Relaxed structures: WSi2N4 on WTe2

In the stack, the two sheets are strained by up to about 3% to share a cell.

The stack (N52Si26Te18W22), relaxed in r2SCAN+rVV10:
118
Lattice="10.5325 0 0 -5.2663 9.1214 0 0 0 28.1821" pbc="T T F"
Te 0 2.027 6.986
Te 3.511 2.027 6.986
Te 7.021 2.027 6.986
Te -1.755 5.067 6.986
Te 1.755 5.068 6.986
Te 5.266 5.067 6.986
Te -3.511 8.108 6.986
Te 0 8.108 6.986
Te 3.511 8.108 6.986
W 0 0 8.798
W 3.512 0 8.798
W -1.755 3.04 8.799
W 1.755 3.042 8.799
W 5.266 3.04 8.799
W -3.509 6.081 8.798
W 0 6.081 8.798
W 3.51 6.082 8.798
W 1.755 9.12 8.798
Te 0 2.026 10.613
Te 3.507 2.027 10.612
Te 7.021 2.023 10.611
Te -1.752 5.066 10.612
Te 1.753 5.07 10.613
Te 5.267 5.069 10.609
Te -3.508 8.11 10.612
Te 0 8.107 10.614
Te 3.511 8.109 10.613
N 9.222 0.638 14.225
N 1.527 1.339 14.225
N 4.365 2.041 14.23
N 7.197 2.746 14.232
N -0.501 3.446 14.225
N 2.337 4.144 14.228
N 5.171 4.846 14.235
N -2.529 5.552 14.229
N 0.309 6.251 14.223
N 3.145 6.949 14.227
N 5.979 7.653 14.228
N -1.715 8.357 14.224
N 1.122 9.058 14.225
Si 4.767 0.403 14.709
Si 7.602 1.106 14.709
Si -0.095 1.808 14.705
Si 2.742 2.508 14.709
Si 5.577 3.211 14.714
Si -2.121 3.914 14.711
Si 0.715 4.614 14.708
Si 3.551 5.314 14.712
Si 6.385 6.017 14.712
Si -1.311 6.719 14.709
Si 1.525 7.419 14.708
Si 4.36 8.122 14.708
Si -3.336 8.823 14.707
N 4.766 0.403 16.446
N 7.602 1.105 16.446
N -0.095 1.807 16.445
N 2.741 2.508 16.447
N 5.576 3.21 16.45
N -2.12 3.913 16.448
N 0.715 4.615 16.446
N 3.55 5.315 16.449
N 6.387 6.017 16.449
N -1.31 6.719 16.446
N 1.525 7.42 16.445
N 4.36 8.122 16.446
N -3.336 8.824 16.445
W 0.31 0.17 17.696
W 3.145 0.871 17.697
W 5.982 1.573 17.697
W 8.818 2.275 17.697
W 1.12 2.976 17.696
W 3.955 3.678 17.698
W 6.792 4.38 17.698
W -0.905 5.082 17.697
W 1.93 5.783 17.697
W 4.766 6.485 17.698
W -2.931 7.187 17.697
W -0.095 7.888 17.696
W 2.741 8.589 17.697
N 4.766 0.404 18.947
N 7.602 1.105 18.948
N -0.095 1.807 18.947
N 2.74 2.509 18.947
N 5.576 3.21 18.948
N -2.12 3.912 18.948
N 0.715 4.613 18.948
N 3.551 5.315 18.948
N 6.387 6.017 18.948
N -1.31 6.719 18.947
N 1.525 7.42 18.947
N 4.361 8.122 18.948
N -3.336 8.824 18.948
Si 4.766 0.404 20.685
Si 7.601 1.105 20.686
Si -0.095 1.807 20.685
Si 2.74 2.509 20.685
Si 5.576 3.21 20.685
Si -2.121 3.912 20.686
Si 0.715 4.614 20.685
Si 3.551 5.315 20.685
Si 6.387 6.017 20.685
Si -1.311 6.719 20.685
Si 1.526 7.42 20.685
Si 4.361 8.122 20.686
Si -3.336 8.824 20.686
N 9.222 0.638 21.17
N 1.525 1.34 21.17
N 4.361 2.041 21.169
N 7.196 2.742 21.17
N -0.5 3.444 21.17
N 2.336 4.146 21.17
N 5.172 4.847 21.169
N -2.525 5.549 21.169
N 0.31 6.251 21.169
N 3.146 6.952 21.169
N 5.982 7.654 21.169
N -1.715 8.356 21.169
N 1.12 9.057 21.17
